Relaxed structures from a DFT study of a regular O atom near the interface of amorphous HfO2 on amorphous In3GaZn2O8

They can include metastable forms and reference structures, such as a clean host or a free molecule. Learned potentials proposed many of the starting structures, and made any amorphous part.

A reaction's end (Ga10HHf40In30O160Zn20, charge +1), relaxed in r2SCAN:
261
Lattice="11 0 0 0 11 0 0 0 26.6804" pbc="T T T"
O 7.932 0.979 0
O 4.4 5.742 0.314
In 1.714 9.305 0.272
O 5.077 0.052 0.528
Ga 0.858 4.117 0.728
O 3.451 8.282 0.689
O 10.511 5.474 0.839
In 9.646 1.857 0.956
Zn 5.066 1.926 1.079
O 0.291 7.854 1.157
O 7.03 5.395 1.463
O 7.485 9.659 1.478
Zn 6.929 7.525 1.634
In 9.66 9.416 1.808
O 0.584 2.682 1.933
O 1.945 5.115 1.939
In 4.806 9.545 1.938
O 0.73 10.272 1.892
In 1.88 1.02 2.022
In 3.647 6.538 2.039
Zn 7.225 0.441 2.237
In 8.942 5.263 2.266
O 8.784 7.44 2.303
O 3.578 2.213 2.42
Ga 0.742 6.504 2.402
O 9.242 0.444 2.482
O 6.394 2.316 2.541
Zn 5.948 4.181 2.476
O 9.122 3.221 2.772
O 5.282 7.679 2.847
O 3.139 10.48 2.946
O 2.12 7.422 3.237
Zn 3.016 3.845 3.292
O 4.576 5.075 3.459
O 5.811 10.694 3.518
O 10.583 5.828 3.66
In 1.57 9.325 3.732
Zn 4.305 0.91 3.825
O 10.371 9.215 3.933
Zn 7.724 2.424 3.988
In 10.976 3.448 4.012
O 0.71 1.321 4.269
O 7.987 5.472 4.266
H 7.474 6.302 4.36
In 9.944 0.222 4.519
In 9.355 7.468 4.51
O 1.856 3.958 4.785
In 5.369 6.665 4.788
O 7.974 0.664 4.944
O 7.232 7.893 4.877
In 6.649 9.833 5.27
O 3.512 1.325 5.481
O 7.014 3.063 5.715
O 9.757 3.646 5.674
O 3.571 6.922 5.76
O 1.8 9.386 5.799
Ga 8.044 4.587 5.959
In 1.548 1.115 6.242
In 2.493 5.189 6.312
O 6.242 5.523 6.303
O 4.72 9.638 6.28
O 10.612 0.073 6.527
O 9.869 7.891 6.482
Ga 3.246 8.523 6.611
Ga 4.266 0.358 6.877
Zn 5.442 3.527 6.891
In 7.603 1.359 6.978
Zn 0.214 9.192 6.96
O 7.412 10.278 7.165
O 5.547 1.527 7.422
O 3.796 4.22 7.53
O 8.738 5.285 7.516
O 0.917 5.517 7.537
In 10.529 3.938 7.711
O 2.739 0.252 7.877
O 0.852 2.243 7.924
Ga 9.105 7.048 7.899
O 9.041 2.307 8.088
Zn 6.34 6.039 8.154
O 2.813 8.086 8.334
In 10.306 0.584 8.582
O 7.499 7.549 8.714
O 6.303 4.069 8.776
O 0.458 9.752 8.844
Zn 1.412 6.73 9.017
In 6.989 9.652 9.089
O 10.354 7.03 9.265
Zn 5.376 1.284 9.434
Zn 2.1 1.965 9.381
In 2.593 9.807 9.543
In 4.297 4.457 9.59
O 4.942 10.357 9.59
O 7.254 1.183 9.682
O 9.017 10.026 9.719
In 7.976 3.348 9.761
O 10.014 4.223 9.814
O 5.255 6.417 9.816
O 3.963 2.436 9.89
O 2.625 5.652 10.237
Ga 10.467 8.794 10.255
O 10.402 1.2 10.534
O 2.276 0.466 10.74
O 1.275 8.011 10.713
Ga 9.771 5.905 10.773
In 6.987 7.054 10.998
In 3.744 7.202 11.092
In 8.492 0.554 11.245
O 1.628 2.97 11.194
O 7.977 5.247 11.158
O 6.617 9.081 11.165
O 9.135 7.656 11.334
In 10.576 3.033 11.61
O 3.505 9.157 11.598
Ga 5.125 10.12 11.571
O 8.457 2.68 11.771
Zn 0.736 0.387 11.865
In 3.544 1.925 11.94
O 4.045 4.084 12.076
In 2.009 4.799 12.111
O 10.776 9.698 12.079
O 5.415 0.889 12.217
O 10.843 5.243 12.176
O 5.372 6.771 12.532
In 1.327 8.354 12.79
Zn 8.044 4.214 12.906
O 8.039 10.691 13.039
In 9.111 8.796 13.106
O 10.803 1.52 13.168
O 2.57 6.6 13.191
Ga 4.969 5.11 13.258
O 2.596 0.999 13.572
O 5.192 9.857 13.667
O 6.388 4.112 13.793
O 10.695 7.513 13.881
O 1.218 3.938 13.96
Zn 5.857 8.049 13.98
O 7.707 7.694 14.07
Hf 6.356 0.423 14.213
Zn 3.372 10.373 14.337
O 9.192 4.601 14.417
Hf 10.967 5.6 14.381
Zn 9.777 0.731 14.691
Hf 1.179 2.043 14.699
O 2.229 8.779 14.682
O 4.311 5.305 14.999
O 5.205 1.942 15.089
Hf 3.139 6.999 15.345
O 8.077 0.445 15.398
O 0.484 10.961 15.384
Zn 8.285 6.718 15.566
O 10.431 2.438 15.681
O 4.898 7.985 15.675
Hf 5.822 3.91 15.767
O 1.487 5.928 15.835
O 2.47 2.394 16.226
O 5.852 10.767 16.169
O 9.999 5.963 16.264
O 3.116 10.733 16.29
O 7.488 2.817 16.383
Hf 9.255 3.879 16.44
O 6.954 5.459 16.394
Hf 1.364 9.752 16.664
Hf 4.349 1.214 16.84
O 7.658 7.955 17.05
Hf 5.831 8.947 17.195
Hf 7.807 0.935 17.321
O 4.669 3.427 17.35
O 2.523 7.84 17.296
O 10.814 8.303 17.37
O 0.149 4.127 17.601
Hf 0.652 6.431 17.653
O 9.505 10.7 17.659
Hf 2.034 3.329 17.911
O 8.633 4.659 18.237
O 5.959 1.288 18.307
O 9.252 2.091 18.263
Hf 9.058 8.825 18.332
Hf 7.085 6.037 18.357
O 5.321 7.401 18.424
O 4.513 9.918 18.526
O 7.248 10.046 18.517
O 1.308 10.68 18.477
O 3.377 1.893 18.671
O 2.204 5.2 18.711
O 0.908 2.148 19.128
Hf 10.502 0.576 19.233
Hf 3.602 8.164 19.328
Hf 5.258 3.009 19.427
Hf 10.067 3.691 19.439
O 5.995 4.835 19.375
O 10.696 5.886 19.511
O 8.361 7.206 19.499
O 1.494 7.735 19.732
O 10.036 9.497 19.997
Hf 5.939 10.723 20.035
Hf 2.529 0.674 20.077
O 6.849 2.438 20.498
Hf 1.553 5.791 20.621
O 3.645 6.609 20.636
O 4.545 1.054 20.72
O 9.845 1.957 20.724
O 2.752 9.71 20.721
O 8.756 4.518 20.769
O 5.14 9.071 20.923
O 0.666 0.195 21.009
O 0.523 4.003 21.036
O 4.304 3.696 21.123
Hf 9.325 6.373 21.14
Hf 0.726 9.087 21.181
O 7.377 10.69 21.389
O 2.333 1.932 21.707
O 0.139 7 21.885
Hf 7.511 3.472 21.985
Hf 0.36 2.155 22.067
O 8.06 7.64 22.108
Hf 4.451 5.507 22.163
O 6.459 5.21 22.381
O 2.313 5.63 22.511
Hf 4.178 2.168 22.636
Hf 3.953 9.156 22.572
Hf 8.211 9.554 22.685
O 2.001 8.591 22.816
O 10.228 9.424 22.805
O 4.219 0.059 23.114
O 8.903 5.402 23.118
O 6.214 2.367 23.265
O 8.905 2.626 23.311
O 4.817 7.367 23.264
O 4.09 4.087 23.604
O 0.644 0.674 23.733
O 0.463 3.245 23.813
Hf 7.309 6.597 23.802
Hf 1.446 6.877 23.774
O 7.257 8.657 24.29
O 8.628 10.934 24.291
Hf 9.757 4.191 24.526
O 3.249 1.877 24.557
Hf 7.526 1.739 24.719
Hf 10.528 10.278 24.681
O 0.005 5.915 24.826
O 3.813 9.217 24.847
O 6.159 0.199 24.944
O 5.827 5.822 25.004
O 2.86 6.313 25.055
O 0.624 8.514 25.23
Hf 4.153 0.143 25.252
Hf 1.213 1.904 25.275
O 8.084 3.547 25.534
O 8.47 6.348 25.535
Hf 3.897 4.32 25.57
Hf 4.548 7.4 25.568
Hf 7.305 9.883 26.089
O 10.854 0.59 26.203
O 10.64 3.154 26.209
Hf 10.169 7.129 26.207
O 9.312 9.115 26.24
O 5.351 3.162 26.328
O 2.204 3.531 26.283
Zn 6.786 4.734 26.343
O 2.405 0.341 26.494
O 6.05 8.3 26.657

A reaction's end (Ga10HHf40In30O160Zn20, charge +1), relaxed in HSE06:
261
Lattice="11 0 0 0 11 0 0 0 26.6804" pbc="T T T"
O 5.233 3.39 0.032
In 1.732 9.242 0.214
O 4.343 5.867 0.337
O 5.025 0.016 0.522
Ga 0.789 4.106 0.742
O 3.493 8.334 0.722
In 9.623 1.855 0.929
O 10.389 5.388 0.916
O 0.475 7.721 1.02
Zn 4.996 1.827 1.137
O 7.091 5.444 1.412
O 7.43 9.695 1.445
Zn 6.862 7.475 1.469
O 8.915 7.526 1.569
In 9.618 9.593 1.71
O 0.681 10.191 1.842
In 1.867 0.939 1.917
O 0.58 2.599 1.909
O 1.901 5.089 1.943
Zn 5.744 4.163 1.99
In 4.785 9.565 2
In 3.637 6.585 2.114
Zn 7.172 0.46 2.241
H 9.498 7.19 2.284
O 6.449 2.339 2.434
In 8.832 5.081 2.432
Ga 0.752 6.487 2.379
O 9.203 0.488 2.489
O 3.51 2.144 2.457
O 9.168 3.117 2.845
O 5.352 7.679 2.776
O 3.044 10.426 2.949
Zn 3.033 3.85 3.255
O 4.62 5.045 3.316
O 2.087 7.398 3.276
O 10.303 6.279 3.461
O 5.721 10.763 3.531
In 1.445 9.282 3.712
Zn 4.133 0.856 3.893
O 10.185 9.152 3.856
Zn 7.597 2.436 3.983
In 0.028 3.202 4.033
O 0.65 1.177 4.312
O 7.893 5.645 4.273
In 9.851 0.123 4.56
In 5.731 6.53 4.641
O 1.819 4.046 4.702
In 9.136 7.477 4.75
O 7.185 8.118 4.85
O 7.926 0.682 4.957
In 6.551 9.961 5.317
O 3.416 1.319 5.556
O 9.845 3.74 5.62
O 3.784 6.891 5.644
O 7.073 3.097 5.731
O 1.789 9.316 5.754
Ga 8.092 4.653 5.873
In 2.576 5.24 6.233
In 1.492 0.998 6.296
O 4.675 9.711 6.302
O 6.301 5.521 6.354
Ga 3.304 8.453 6.5
O 10.578 10.994 6.549
O 9.868 7.909 6.596
Zn 5.501 3.594 6.906
Ga 4.226 0.396 6.953
In 7.59 1.403 7.002
Zn 0.288 9.141 7.024
O 7.384 10.336 7.201
O 5.534 1.568 7.412
O 3.824 4.266 7.505
O 8.803 5.278 7.476
O 0.999 5.49 7.489
In 10.574 3.942 7.675
O 2.708 0.233 7.943
O 0.833 2.202 7.919
Ga 9.135 7.001 7.982
O 9.075 2.307 8.057
Zn 6.324 6.053 8.176
O 2.772 8.092 8.227
In 10.272 0.565 8.591
O 6.318 4.081 8.819
O 7.522 7.526 8.753
O 0.452 9.755 8.886
Zn 1.465 6.695 8.988
In 7.015 9.627 9.092
O 10.411 6.999 9.306
Zn 5.416 1.311 9.441
Zn 2.11 1.903 9.373
In 4.288 4.452 9.562
In 2.59 9.744 9.556
O 5.016 10.377 9.575
O 7.292 1.264 9.698
In 8.016 3.367 9.749
O 9.012 10.03 9.739
O 10.032 4.219 9.798
O 5.248 6.409 9.839
O 3.968 2.439 9.887
O 2.643 5.64 10.258
Ga 10.484 8.788 10.277
O 10.405 1.181 10.536
O 1.324 8.032 10.717
O 2.304 0.423 10.755
Ga 9.796 5.888 10.795
In 6.991 7.031 10.996
In 8.492 0.578 11.248
O 1.638 2.944 11.191
O 8.005 5.254 11.169
In 3.763 7.157 11.158
O 6.635 9.048 11.164
O 9.157 7.648 11.331
O 3.57 9.129 11.544
Ga 5.158 10.111 11.541
In 10.598 3.012 11.588
O 8.5 2.695 11.768
Zn 0.744 0.37 11.858
In 3.554 1.901 11.924
O 4.04 4.054 12.104
In 2.024 4.762 12.114
O 10.79 9.672 12.094
O 5.425 0.872 12.209
O 10.868 5.214 12.179
O 5.402 6.732 12.554
In 1.312 8.31 12.796
Zn 8.046 4.197 12.913
O 8.047 10.69 13.021
In 9.11 8.79 13.086
O 10.831 1.512 13.168
O 2.596 6.585 13.17
Ga 4.971 5.077 13.274
O 2.627 1.003 13.573
O 5.205 9.853 13.672
O 6.391 4.082 13.803
O 10.692 7.479 13.865
O 1.242 3.931 13.963
Zn 5.872 8.044 13.977
O 7.729 7.736 14.103
Hf 6.367 0.412 14.207
Zn 3.379 10.361 14.333
O 9.193 4.597 14.425
Hf 10.973 5.572 14.379
Zn 9.8 0.74 14.708
Hf 1.203 2.03 14.689
O 2.234 8.763 14.66
O 4.324 5.296 15.011
O 5.22 1.925 15.099
Hf 3.144 6.992 15.346
O 8.086 0.451 15.386
O 0.506 10.96 15.4
Zn 8.297 6.712 15.57
O 10.456 2.449 15.671
O 4.9 7.976 15.673
Hf 5.832 3.896 15.774
O 1.492 5.917 15.825
O 2.478 2.375 16.236
O 5.878 10.767 16.186
O 10.015 5.949 16.263
O 3.135 10.716 16.292
O 7.494 2.806 16.393
Hf 9.262 3.866 16.443
O 6.967 5.444 16.393
Hf 1.385 9.742 16.673
Hf 4.354 1.212 16.844
O 7.653 7.938 17.065
Hf 5.827 8.936 17.194
Hf 7.798 0.919 17.312
O 4.677 3.398 17.349
O 2.509 7.828 17.276
O 10.813 8.295 17.381
O 0.154 4.121 17.607
Hf 0.657 6.422 17.642
O 9.488 10.692 17.666
Hf 2.032 3.321 17.909
O 9.264 2.084 18.244
O 8.645 4.655 18.232
O 5.957 1.276 18.326
Hf 9.055 8.816 18.335
Hf 7.091 6.025 18.352
O 5.323 7.393 18.43
O 4.511 9.898 18.526
O 7.237 10.03 18.515
O 1.306 10.676 18.48
O 3.38 1.898 18.684
O 2.203 5.188 18.715
O 0.917 2.141 19.13
Hf 10.504 0.574 19.223
O 5.993 4.816 19.343
Hf 5.252 3.001 19.441
Hf 10.068 3.682 19.432
Hf 3.633 8.149 19.37
O 10.707 5.886 19.512
O 8.369 7.193 19.492
O 1.52 7.729 19.749
O 10.03 9.496 20
Hf 5.913 10.711 20.017
Hf 2.519 0.685 20.086
O 6.84 2.453 20.51
Hf 1.552 5.788 20.626
O 4.536 1.048 20.731
O 9.853 1.947 20.702
O 3.643 6.583 20.671
O 2.743 9.721 20.735
O 8.751 4.51 20.754
O 5.104 9.046 20.908
O 0.664 0.198 21.002
O 0.511 3.999 21.033
Hf 9.327 6.358 21.126
O 4.325 3.697 21.17
Hf 0.732 9.087 21.174
O 7.35 10.675 21.363
O 2.329 1.935 21.723
O 0.131 6.987 21.888
Hf 7.486 3.51 21.982
Hf 0.348 2.159 22.058
O 8.062 7.632 22.077
Hf 4.407 5.496 22.231
O 6.425 5.238 22.375
O 2.279 5.619 22.532
Hf 3.93 9.151 22.573
Hf 8.243 9.548 22.621
Hf 4.172 2.164 22.66
O 1.995 8.557 22.804
O 10.256 9.425 22.782
O 4.211 0.047 23.125
O 8.861 5.399 23.095
O 6.213 2.376 23.27
O 8.909 2.64 23.262
O 4.836 7.393 23.274
O 0.643 0.694 23.725
O 4.077 4.061 23.672
O 0.44 3.255 23.81
Hf 7.257 6.632 23.76
Hf 1.381 6.87 23.788
O 7.295 8.692 24.224
O 8.639 10.933 24.219
Hf 9.736 4.209 24.511
Hf 7.571 1.71 24.648
O 3.253 1.855 24.599
Hf 10.536 10.276 24.657
O 3.731 9.211 24.847
O 6.143 0.229 24.948
O 10.957 5.913 24.883
O 5.767 5.825 24.996
O 2.838 6.312 25.038
O 0.594 8.515 25.198
Hf 4.132 0.121 25.254
Hf 1.192 1.926 25.262
O 8.05 3.518 25.479
O 8.407 6.32 25.484
Hf 3.854 4.403 25.632
Hf 4.513 7.43 25.586
Hf 7.311 9.904 26.035
O 10.85 0.598 26.185
O 10.598 3.143 26.197
Zn 6.932 4.873 26.246
O 9.323 9.171 26.193
O 2.152 3.565 26.275
Hf 10.087 7.126 26.289
O 2.376 0.308 26.499
O 6.094 8.305 26.522
O 7.972 0.966 26.606

A reaction's end (Ga10HHf40In30O160Zn20, charge +1), relaxed in HSE06:
261
Lattice="11 0 0 0 11 0 0 0 26.6804" pbc="T T T"
O 5.221 3.371 0.032
In 1.76 9.218 0.183
O 4.353 5.852 0.326
O 5.03 0.006 0.52
O 3.526 8.322 0.726
Ga 0.81 4.045 0.751
In 9.625 1.826 0.921
O 0.591 7.638 0.926
O 10.462 5.354 0.996
Zn 4.982 1.813 1.142
O 7.065 5.424 1.403
Zn 6.951 7.488 1.455
O 7.417 9.684 1.458
O 8.967 7.451 1.589
In 9.58 9.524 1.761
O 0.668 10.113 1.841
In 1.86 0.881 1.912
O 0.579 2.541 1.906
O 1.966 5.01 1.938
Zn 5.748 4.138 1.996
In 4.811 9.547 1.996
In 3.701 6.569 2.112
Zn 7.175 0.462 2.232
Ga 0.85 6.434 2.283
O 6.452 2.327 2.433
In 8.827 5.138 2.387
O 9.207 0.473 2.49
O 3.499 2.109 2.462
H 9.825 7.055 2.637
O 9.175 3.166 2.843
O 5.402 7.663 2.769
O 3.042 10.387 2.952
Zn 3.057 3.818 3.27
O 4.642 5.028 3.339
O 2.125 7.35 3.26
O 10.348 6.513 3.383
O 5.716 10.764 3.53
In 1.445 9.224 3.705
Zn 4.112 0.826 3.897
O 10.168 9.174 3.909
Zn 7.613 2.454 3.969
In 0.034 3.18 4.017
O 0.656 1.175 4.321
O 8.003 5.707 4.279
In 9.852 0.141 4.571
In 5.718 6.552 4.649
O 1.814 4.058 4.691
In 9.082 7.55 4.811
O 7.136 8.146 4.904
O 7.927 0.705 4.959
In 6.532 10.004 5.328
O 3.414 1.33 5.558
O 9.886 3.776 5.613
O 7.104 3.124 5.718
O 3.791 6.903 5.653
O 1.787 9.292 5.746
Ga 8.134 4.672 5.863
In 2.579 5.246 6.223
In 1.493 1.015 6.303
O 6.338 5.539 6.334
O 4.667 9.733 6.315
Ga 3.308 8.464 6.51
O 10.586 0.006 6.561
O 9.88 7.921 6.629
Zn 5.525 3.616 6.889
Ga 4.224 0.419 6.965
In 7.6 1.426 7.004
Zn 0.304 9.156 7.036
O 7.394 10.358 7.203
O 5.542 1.59 7.402
O 3.846 4.287 7.487
O 8.819 5.284 7.482
O 1.013 5.504 7.49
In 10.592 3.955 7.682
O 2.705 0.243 7.948
O 0.845 2.22 7.926
Ga 9.146 7.003 8.005
O 9.09 2.324 8.052
Zn 6.335 6.062 8.166
O 2.779 8.104 8.236
In 10.274 0.575 8.598
O 6.33 4.095 8.807
O 7.528 7.533 8.755
O 0.459 9.765 8.898
Zn 1.476 6.705 8.993
In 7.022 9.637 9.089
O 10.425 7.004 9.321
Zn 5.429 1.33 9.441
Zn 2.111 1.915 9.385
In 4.296 4.462 9.55
In 2.596 9.755 9.565
O 5.029 10.397 9.57
O 7.305 1.285 9.692
In 8.027 3.384 9.748
O 9.017 10.04 9.741
O 10.043 4.23 9.804
O 5.253 6.417 9.832
O 3.975 2.452 9.884
O 2.65 5.644 10.258
Ga 10.492 8.798 10.286
O 10.412 1.189 10.541
O 1.334 8.039 10.727
O 2.312 0.434 10.761
Ga 9.804 5.896 10.807
In 6.993 7.038 10.996
O 1.643 2.951 11.194
O 8.01 5.262 11.17
In 3.768 7.163 11.158
O 6.64 9.055 11.158
In 8.495 0.59 11.25
O 9.16 7.658 11.334
O 3.583 9.137 11.533
Ga 5.167 10.122 11.539
In 10.604 3.019 11.598
O 8.505 2.705 11.768
Zn 0.752 0.377 11.865
In 3.563 1.91 11.928
O 4.044 4.059 12.109
In 2.031 4.768 12.119
O 10.795 9.679 12.098
O 5.433 0.881 12.206
O 10.875 5.221 12.186
O 5.407 6.737 12.551
In 1.312 8.312 12.803
Zn 8.048 4.203 12.915
O 8.047 10.695 13.018
In 9.112 8.797 13.091
O 10.832 1.516 13.171
O 2.603 6.59 13.171
Ga 4.975 5.084 13.277
O 2.629 1.007 13.572
O 5.207 9.859 13.669
O 6.393 4.085 13.803
O 10.692 7.483 13.869
O 1.244 3.934 13.965
Zn 5.874 8.05 13.977
O 7.73 7.737 14.102
Hf 6.37 0.415 14.21
Zn 3.381 10.366 14.335
O 9.197 4.598 14.425
Hf 10.976 5.575 14.386
Zn 9.804 0.743 14.716
Hf 1.206 2.033 14.692
O 2.239 8.765 14.662
O 4.327 5.299 15.014
O 5.219 1.926 15.098
O 8.088 0.447 15.386
Hf 3.146 6.994 15.351
O 0.51 10.96 15.4
Zn 8.298 6.714 15.571
O 10.459 2.45 15.673
O 4.902 7.98 15.671
Hf 5.833 3.895 15.775
O 1.494 5.919 15.829
O 2.48 2.377 16.238
O 5.88 10.768 16.186
O 10.015 5.95 16.265
O 3.136 10.717 16.293
O 7.495 2.803 16.389
Hf 9.261 3.866 16.444
O 6.971 5.442 16.391
Hf 1.386 9.742 16.675
Hf 4.354 1.214 16.846
O 7.652 7.938 17.064
Hf 5.826 8.936 17.197
Hf 7.797 0.917 17.314
O 4.681 3.395 17.349
O 2.511 7.828 17.277
O 10.815 8.294 17.381
O 0.153 4.12 17.607
Hf 0.66 6.422 17.649
O 9.486 10.689 17.665
Hf 2.03 3.32 17.914
O 9.261 2.081 18.244
O 8.645 4.653 18.231
O 5.955 1.273 18.327
Hf 9.055 8.813 18.334
Hf 7.091 6.023 18.352
O 5.322 7.388 18.428
O 4.51 9.894 18.527
O 7.236 10.028 18.518
O 1.305 10.677 18.478
O 3.378 1.897 18.686
O 2.203 5.186 18.72
O 0.913 2.139 19.131
Hf 10.501 0.57 19.224
O 5.995 4.811 19.344
Hf 5.25 2.999 19.444
Hf 10.066 3.678 19.432
Hf 3.634 8.143 19.375
O 10.706 5.882 19.513
O 8.369 7.19 19.489
O 1.519 7.722 19.748
O 10.029 9.492 19.998
Hf 5.91 10.707 20.02
Hf 2.515 0.681 20.087
O 6.836 2.441 20.512
Hf 1.551 5.785 20.635
O 4.531 1.042 20.733
O 9.848 1.944 20.703
O 8.744 4.503 20.748
O 3.642 6.579 20.679
O 2.739 9.716 20.735
O 5.098 9.038 20.905
O 0.66 0.194 21
O 0.507 3.996 21.035
Hf 9.326 6.349 21.124
O 4.324 3.693 21.172
Hf 0.73 9.081 21.178
O 7.342 10.664 21.37
O 2.325 1.931 21.724
O 0.127 6.979 21.891
Hf 7.488 3.498 21.981
Hf 0.341 2.157 22.06
O 8.056 7.618 22.075
Hf 4.403 5.49 22.24
O 6.425 5.224 22.38
O 2.274 5.615 22.541
Hf 3.923 9.138 22.572
Hf 8.242 9.532 22.621
Hf 4.169 2.151 22.657
O 1.992 8.542 22.801
O 10.252 9.421 22.775
O 4.213 0.031 23.124
O 8.87 5.389 23.087
O 6.21 2.364 23.27
O 8.904 2.633 23.265
O 4.837 7.39 23.278
O 0.637 0.685 23.715
O 4.073 4.047 23.672
O 0.43 3.25 23.814
Hf 7.269 6.609 23.765
Hf 1.366 6.86 23.807
O 7.318 8.665 24.233
O 8.634 10.916 24.223
Hf 9.727 4.217 24.529
Hf 7.569 1.696 24.643
O 3.247 1.833 24.592
Hf 10.535 10.266 24.657
O 6.145 0.207 24.941
O 10.954 5.905 24.919
O 3.718 9.199 24.855
O 5.768 5.81 24.986
O 2.841 6.305 25.039
Hf 1.187 1.916 25.248
O 0.588 8.522 25.176
Hf 4.135 0.108 25.252
O 8.044 3.494 25.487
O 8.421 6.25 25.487
Hf 3.848 4.393 25.629
Hf 4.524 7.42 25.584
Hf 7.317 9.892 26.033
O 10.854 0.592 26.178
O 10.592 3.136 26.205
Zn 6.908 4.841 26.244
O 9.325 9.161 26.204
O 2.156 3.536 26.264
Hf 10.058 7.132 26.339
O 2.378 0.286 26.505
O 6.108 8.292 26.514
O 7.966 0.948 26.609
